Relaxed crystal structures

TiFe4Co4ZnGa2 (I-4m2), relaxed in r2SCAN:
{"group": "I-4m2", "cell": {"a": 4.063, "c": 17.436}, "sites": [["Ti", "2a", 0, 0, 0], ["Zn", "2b", 0, 0, 0.5], ["Fe", "4e", 0, 0, 0.3308], ["Ga", "4e", 0, 0, 0.1711], ["Fe", "4f", 0, 0.5, 0.0874], ["Co", "4f", 0, 0.5, 0.9117], ["Co", "2c", 0, 0.5, 0.25], ["Co", "2d", 0, 0.5, 0.75]]}

VMn7Co4Zn2Ga2 (P-42m), relaxed in r2SCAN:
{"group": "P-42m", "cell": {"a": 5.867, "c": 5.91}, "sites": [["V", "1a", 0, 0, 0], ["Mn", "1d", 0.5, 0.5, 0], ["Mn", "2f", 0.5, 0, 0.5], ["Zn", "1c", 0, 0, 0.5], ["Zn", "1b", 0.5, 0.5, 0.5], ["Ga", "2e", 0.5, 0, 0], ["Co", "4n", 0.2504, 0.2504, 0.2496], ["Mn", "4n", 0.2506, 0.2506, 0.747]]}
